Relaxed surfaces of SbCu3Te4 (Pmn21)

Miller indices refer to the conventional cell with roughly a = 8.6 Å, b = 7.4 Å, c = 7.0 Å. A slab's termination, or an adsorbate's site, needn't be the most stable one. Unless it was free, the lattice is the bulk crystal's, which may come from another functional.

A (010) slab with H added as an adsorbate (12 Cu, 1 H, 4 Sb and 16 Te atoms), relaxed in RPBE with the first 16 atoms held:
33
Lattice="7.2267 0 0 0 8.7504 0 0 0 27.0612" pbc="T T F"
Te 4.554 2.06 5.842
Te 4.554 6.69 5.842
Cu 6.945 2.117 6.631
Cu 6.945 6.633 6.631
Te 1.083 0 7.076
Cu 3.75 0 7.244
Te 0.751 4.375 7.195
Sb 3.665 4.375 7.259
Cu 0.039 4.375 9.709
Sb 0.023 0 9.773
Te 4.321 0 9.799
Te 4.656 4.375 9.98
Cu 3.635 2.199 11.007
Cu 3.635 6.551 11.007
Te 1.017 2.375 11.123
Te 1.017 6.375 11.123
Te 4.604 2.123 13.467
Cu 0.01 2.178 13.543
Cu 0.01 6.572 13.543
Te 4.604 6.628 13.467
Te 1.06 0 14.529
Te 0.894 4.375 14.671
Cu 3.677 0 14.785
Sb 3.759 4.375 15.082
Sb 0.032 0 17.213
Te 4.329 0 17.329
Cu 0.809 4.375 17.272
Cu 3.508 2.231 18.273
H 5.988 4.375 18.302
Cu 3.508 6.519 18.273
Te 1.002 2.224 18.685
Te 1.002 6.526 18.685
Te 4.554 4.375 19.213

A (010) slab with H added as an adsorbate (12 Cu, 1 H, 4 Sb and 16 Te atoms), relaxed in RPBE with the first 16 atoms held:
33
Lattice="7.2267 0 0 0 8.7504 0 0 0 27.0612" pbc="T T F"
Te 4.554 2.06 5.842
Te 4.554 6.69 5.842
Cu 6.945 2.117 6.631
Cu 6.945 6.633 6.631
Te 1.083 0 7.076
Cu 3.75 0 7.244
Te 0.751 4.375 7.195
Sb 3.665 4.375 7.259
Cu 0.039 4.375 9.709
Sb 0.023 0 9.773
Te 4.321 0 9.799
Te 4.656 4.375 9.98
Cu 3.635 2.199 11.007
Cu 3.635 6.551 11.007
Te 1.017 2.375 11.123
Te 1.017 6.375 11.123
Te 4.626 2.145 13.446
Te 4.626 6.605 13.446
Cu 0.041 2.192 13.565
Cu 0.041 6.558 13.565
Te 1.127 0 14.534
Cu 3.751 0 14.747
Te 0.831 4.375 14.773
Sb 3.719 4.375 15.051
Te 4.602 0 17.245
Sb 0.298 0 17.276
Cu 0.443 4.375 17.393
Cu 3.763 2.212 18.148
Cu 3.763 6.538 18.148
Te 5.119 4.375 18.406
Te 1.304 2.264 18.676
Te 1.304 6.487 18.676
H 5.512 4.375 20.051

A (010) slab with H added as an adsorbate (12 Cu, 1 H, 4 Sb and 16 Te atoms), relaxed in RPBE with the first 16 atoms held:
33
Lattice="7.2267 0 0 0 8.7504 0 0 0 27.0612" pbc="T T F"
Te 4.554 2.06 5.842
Te 4.554 6.69 5.842
Cu 6.945 2.117 6.631
Cu 6.945 6.633 6.631
Te 1.083 0 7.076
Cu 3.75 0 7.244
Te 0.751 4.375 7.195
Sb 3.665 4.375 7.259
Cu 0.039 4.375 9.709
Sb 0.023 0 9.773
Te 4.321 0 9.799
Te 4.656 4.375 9.98
Cu 3.635 2.199 11.007
Cu 3.635 6.551 11.007
Te 1.017 2.375 11.123
Te 1.017 6.375 11.123
Te 4.657 2.011 13.42
Te 4.624 6.737 13.437
Cu 0.048 2.182 13.562
Cu 0.005 6.478 13.557
Te 1.002 8.699 14.546
Cu 3.64 0.025 14.8
Sb 3.666 4.373 14.803
Te 0.719 4.342 14.872
Sb 0.133 0.376 17.228
Te 4.443 0.136 17.287
Cu 0.236 4.517 17.453
Te 4.781 4.515 17.469
Cu 3.358 6.619 17.838
Cu 3.451 2.359 18.099
Te 0.938 6.775 18.578
Te 1.285 2.95 19.32
H 1.949 4.213 20.239

A (010) slab with CO added as an adsorbate (1 C, 12 Cu, 1 O, 4 Sb and 16 Te atoms), relaxed in RPBE with the first 16 atoms held:
34
Lattice="7.2267 0 0 0 8.7504 0 0 0 27.0612" pbc="T T F"
Te 4.554 2.06 5.842
Te 4.554 6.69 5.842
Cu 6.945 2.117 6.631
Cu 6.945 6.633 6.631
Te 1.083 0 7.076
Cu 3.75 0 7.244
Te 0.751 4.375 7.195
Sb 3.665 4.375 7.259
Cu 0.039 4.375 9.709
Sb 0.023 0 9.773
Te 4.321 0 9.799
Te 4.656 4.375 9.98
Cu 3.635 2.199 11.007
Cu 3.635 6.551 11.007
Te 1.017 2.375 11.123
Te 1.017 6.375 11.123
Te 4.633 2.01 13.43
Te 4.621 6.751 13.447
Cu 0.025 2.177 13.548
Cu 0.015 6.577 13.553
Te 1.029 0.003 14.594
Cu 3.645 0.015 14.824
Te 0.694 4.378 14.761
Sb 3.623 4.37 14.799
Sb 0.054 0.027 17.324
Te 4.354 0.109 17.33
Cu 0.109 4.405 17.309
Te 4.666 4.394 17.485
Cu 3.389 6.58 17.919
Cu 3.601 2.249 18.697
Te 0.958 2.353 18.695
Te 0.979 6.441 18.695
C 4.182 2.228 20.479
O 4.479 2.193 21.588

A (010) slab (12 Cu, 4 Sb and 16 Te atoms), relaxed in RPBE with the first 16 atoms held:
32
Lattice="7.2267 0 0 0 8.7504 0 0 0 27.0612" pbc="T T F"
Te 4.554 2.06 5.842
Te 4.554 6.69 5.842
Cu 6.945 2.117 6.631
Cu 6.945 6.633 6.631
Te 1.083 0 7.076
Cu 3.75 0 7.244
Te 0.751 4.375 7.195
Sb 3.665 4.375 7.259
Cu 0.039 4.375 9.709
Sb 0.023 0 9.773
Te 4.321 0 9.799
Te 4.656 4.375 9.98
Cu 3.635 2.199 11.007
Cu 3.635 6.551 11.007
Te 1.017 2.375 11.123
Te 1.017 6.375 11.123
Te 4.625 2 13.437
Te 4.623 6.748 13.439
Cu 0.016 2.176 13.552
Cu 0.016 6.578 13.551
Te 1.034 0.001 14.582
Te 0.697 4.378 14.759
Sb 3.627 4.372 14.793
Cu 3.644 8.749 14.845
Sb 0.04 0.003 17.305
Cu 0.123 4.377 17.309
Te 4.35 0.008 17.36
Te 4.689 4.382 17.493
Cu 3.323 2.267 17.934
Cu 3.321 6.5 17.936
Te 0.93 2.324 18.72
Te 0.928 6.432 18.72
